Relaxed structures: InP/InP0.75Sb0.25 on InP(001)

Each layer is strained to the substrate's lattice, and an alloy is one quasirandom cell.

Bulk InP0.75Sb0.25, strained in its (001) plane (16 In, 12 P and 4 Sb atoms), relaxed in r2SCAN+rVV10:
32
Lattice="8.3226 0 0 0 8.3226 0 0 0 12.4173" pbc="T T T"
In 0.134 4.146 0.66
In 4.014 4.163 0.693
In 0.027 0.021 0.788
In 4.135 0.006 0.813
P 2.064 0.026 2.296
P 6.262 0.047 2.288
P 2.055 4.125 2.288
Sb 6.254 4.141 2.295
In 1.994 6.234 3.686
In 2.07 2.074 3.816
In 6.398 6.387 3.867
In 6.233 1.966 3.996
P 4.085 2.05 5.395
P 0.061 2.062 5.391
Sb 4.126 6.245 5.399
P 0.104 6.264 5.382
In 0.148 -0.001 6.89
In 0.121 4.164 6.863
In 4.011 0.117 7.027
In 4.036 4.016 7.004
P 2.04 0.018 8.575
Sb 6.274 0.017 8.57
P 2.041 4.142 8.565
Sb 6.276 4.145 8.58
In 2.071 6.258 10.049
In 2.056 2.065 10.072
In 6.228 6.246 10.345
In 6.254 2.078 10.369
P 0.083 2.049 11.678
P 4.076 2.055 11.677
P 0.073 6.273 11.679
P 4.067 6.274 11.682

A superlattice of the two layers (48 In, 42 P and 6 Sb atoms), relaxed in r2SCAN:
96
Lattice="8.3226 0 0 0 8.3226 0 0 0 36.281" pbc="T T T"
In 8.317 4.154 0.637
In 0.031 0.006 0.693
In 4.132 0.111 0.825
In 4.171 4.03 0.767
P 6.276 0.023 2.196
P 2.05 4.135 2.178
P 6.278 4.133 2.188
P 2.046 0.026 2.252
In 6.246 6.239 3.642
In 2.046 2.1 3.713
In 6.281 2.079 3.696
In 2.079 6.223 3.657
P 4.167 2.085 5.133
P 4.166 6.237 5.123
P 8.32 6.236 5.135
P 8.321 2.085 5.203
In 4.165 4.163 6.609
In 8.322 4.179 6.637
In 0.002 8.304 6.631
In 4.163 8.32 6.603
P 2.089 4.166 8.092
P 6.237 4.166 8.092
P 2.089 8.318 8.092
P 6.237 8.318 8.092
In 2.083 2.082 9.563
In 6.242 2.084 9.559
In 2.086 6.241 9.569
In 6.241 6.238 9.565
P 4.166 2.089 11.036
P 8.321 2.089 11.036
P -0.001 6.235 11.036
P 4.166 6.235 11.035
In 8.309 0 12.497
In 0.004 4.163 12.525
In 4.161 4.166 12.519
In 4.178 8.319 12.489
P 2.087 8.317 13.931
P 2.087 4.17 14.004
P 6.239 4.169 13.997
P 6.238 8.316 13.984
In 2.104 2.045 15.421
In 2.082 6.282 15.449
In 6.226 2.078 15.453
In 6.241 6.246 15.481
P 0.017 2.044 16.867
P 4.151 2.049 16.939
P 0.014 6.279 16.941
P 4.147 6.28 16.949
In 0.094 4.125 18.299
In 8.311 0.041 18.438
In 4.053 4.163 18.358
In 4.18 0.005 18.491
P 2.059 0.032 19.914
P 2.048 4.12 19.9
P 6.273 0.053 19.99
Sb 6.262 4.138 19.991
In 1.991 6.234 21.308
In 2.072 2.076 21.45
In 6.409 6.387 21.549
In 6.239 1.969 21.686
Sb 4.114 6.246 23.043
P 0.124 6.262 23.039
P 0.078 2.062 23.053
P 4.074 2.051 23.052
In 0.126 4.164 24.522
In 0.15 8.321 24.547
In 4.005 0.114 24.678
In 4.031 4.021 24.656
P 2.04 0.017 26.231
Sb 6.27 0.015 26.225
P 2.043 4.144 26.223
Sb 6.273 4.145 26.234
In 2.058 2.065 27.722
In 2.071 6.259 27.701
In 6.251 2.078 28.028
In 6.229 6.244 28.005
P 0.089 2.052 29.328
P 4.067 2.055 29.334
P 0.081 6.271 29.334
P 4.06 6.272 29.336
In 0.147 4.144 30.735
In 3.989 4.165 30.767
In 0.041 0.023 30.855
In 4.115 0.003 30.885
P 6.26 0.048 32.317
Sb 6.247 4.143 32.333
P 2.059 0.024 32.397
P 2.048 4.125 32.396
In 1.967 6.236 33.806
In 2.073 2.07 33.935
In 6.389 6.392 33.887
In 6.233 1.962 34.015
P 4.136 2.044 35.468
P 0.013 2.053 35.456
P 0.037 6.268 35.462
Sb 4.155 6.259 35.458
